Relaxed structures from a DFT study of interstitial O in amorphous InGaZnO4 of low density (5.24 g/cm³)

They can include metastable forms and reference structures, such as a clean host or a free molecule. Learned potentials proposed many of the starting structures, and made any amorphous part.

A periodic cell (Ga24In24O97Zn24, charge -2), relaxed in HSE06:
169
Lattice="13.4954 0 0 0 13.4954 0 0 0 13.4954" pbc="T T T"
O 9.995 9.576 0.031
Zn 11.711 1.697 0.071
O 9.745 1.532 0.168
O 4.747 11.04 0.222
In 8.942 13.119 0.239
O 4.515 0.934 0.253
Ga 6.038 7.759 0.33
O 1.988 12.603 0.427
O 12.827 10.399 0.599
O 13.014 0.26 0.661
Ga 0.735 5.99 0.723
O 2.53 6.323 0.745
O 2.05 9.561 0.704
Zn 8.424 2.702 0.846
O 6.089 5.94 0.772
O 0.564 4.166 0.981
Ga 11.095 10.538 1.084
O 10.642 12.286 1.095
In 5.884 12.494 1.083
Zn 2.125 3.031 1.226
Zn 8.952 8.335 1.167
Zn 3.073 11.095 1.235
O 4.689 8.026 1.583
Zn 0.412 9.138 1.562
O 3.793 3.744 1.66
O 7.869 12.298 1.803
Zn 1.103 0.052 1.903
In 4.255 5.753 1.869
O 13.417 7.141 1.879
O 11.768 2.107 2.096
In 4.452 1.835 2.234
O 10.267 7.509 2.302
Zn 12.985 3.54 2.4
In 11.693 13.488 2.371
O 2.173 1.529 2.608
O 8.687 3.022 2.716
Zn 11.674 6.363 2.667
O 5.068 13.451 2.751
O 8.517 9.337 2.906
O 11.371 4.509 3.015
O 11.276 10.207 2.957
O 6.099 10.811 3.014
Zn 4.895 9.267 3.059
Ga 7.92 11.037 3.131
O 3.416 10.778 3.248
O 13.331 12.527 3.181
Ga 10.403 2.654 3.302
O 5.859 2.937 3.251
O 10.172 0.724 3.545
O 0.475 9.532 3.522
Ga 10.146 8.839 3.56
O 4.511 5.827 3.869
Zn 0.603 7.475 3.89
Ga 12.808 10.89 3.851
Ga 7.455 2.62 4.038
O 0.327 3.578 4.163
In 4.846 12.03 4.217
O 2.37 7.807 4.324
O 12.559 6.542 4.548
Zn 2.251 9.766 4.455
O 8.976 11.682 4.516
In 1.723 2.19 4.57
Ga 9.017 0.008 4.752
In 5.091 4.153 4.866
In 12.119 4.397 5.029
O 5.096 8.714 4.972
O 7.646 1.123 5.058
O 3.613 2.754 5.129
O 10.554 3.015 5.116
O 10.414 8.395 5.294
O 7.091 3.785 5.477
In 3.895 7.067 5.472
O 12.352 11.06 5.611
O 6.196 11.324 5.774
Zn 10.519 11.548 5.911
O 4.187 13.143 5.857
O 1.577 0.798 6.01
Ga 6.218 9.538 6.162
O 2.161 10.606 6.265
In 11.951 7.277 6.417
O 9.996 13.405 6.363
Zn 3.867 1.538 6.567
Zn 10.648 1.769 6.65
O 4.659 5.401 6.56
O 7.631 8.451 6.712
Zn 2.472 12.586 6.732
Ga 9.386 8.8 6.767
O 12.057 5.219 6.933
O 0.034 8.457 6.966
O 12.411 2.199 7.168
In 7.347 2.759 7.221
In 0.167 10.636 7.218
O 3.035 7.787 7.27
In 5.684 12.658 7.298
O 9.791 10.475 7.353
O 5.731 1.464 7.5
O 1.066 3.566 7.811
O 10.518 7.794 7.849
In 3.514 9.803 7.826
In 0.961 1.393 7.919
Ga 12.755 3.827 7.917
O 5.528 9.452 7.885
O 9.021 1.917 8.019
Ga 1.386 7.818 8.024
O 0.93 12.506 8.007
Zn 8.956 13.363 8.058
O 3.121 1.329 8.345
Ga 5.12 5.256 8.306
O 3.903 11.854 8.3
O 6.808 4.437 8.522
Zn 6.785 8.028 8.519
O 7.27 12.618 8.56
O 12.442 10.8 8.899
Zn 1.935 4.662 9.038
O 1.722 9.438 8.964
Ga 10.633 10.717 8.981
O 0.919 6.403 9.071
O 5.467 6.807 9.217
O 3.861 4.353 9.329
O 10.165 12.45 9.288
In 4.903 1.57 9.442
O 8.364 7.083 9.468
Ga 10.095 7.74 9.642
O 13.38 1.069 9.682
O 12.184 3.796 9.663
Ga 7.774 5.347 9.883
In 0.123 12.443 9.938
Zn 8.757 2.32 10.029
Ga 3.602 12.206 10.11
O 9.181 4.24 10.228
O 9.9 9.489 10.228
Zn 10.872 4.979 10.319
O 6.86 1.934 10.404
Zn 6.828 12.217 10.367
Ga 12.123 2.106 10.472
O 11.467 6.788 10.48
O 5.109 13.183 10.551
O 10.412 1.407 10.672
Ga 1.876 9.726 10.816
O 3.599 10.453 10.811
O 2.222 13.141 10.844
In 0.119 6.784 10.916
O 1.711 4.268 11.03
Ga 10.521 13.066 10.963
Zn 5.237 6.646 11.079
Ga 3.512 3.923 11.157
O 6.88 10.525 11.22
O 4.139 2.208 11.313
O 0.654 10.932 11.33
O 6.981 5.703 11.497
O 12.231 12.79 11.526
O 1.657 8.069 11.609
O 9.265 12.129 11.917
In 8.715 10.043 11.982
Zn 5.165 10.196 12.031
O 4.497 5.071 12.149
O 12.471 2.792 12.174
In 6.004 1.525 12.274
O 4.88 8.12 12.33
Ga 0.563 3.692 12.41
In 2.819 0.65 12.538
O 13.458 5.64 12.565
Ga 6.216 4.761 12.863
O 1.734 2.329 12.988
In 0.056 12.008 13.036
O 6.996 13.427 13.042
In 3.044 8.084 13.334
O 6.867 3.145 13.35
O 7.581 8.523 13.384
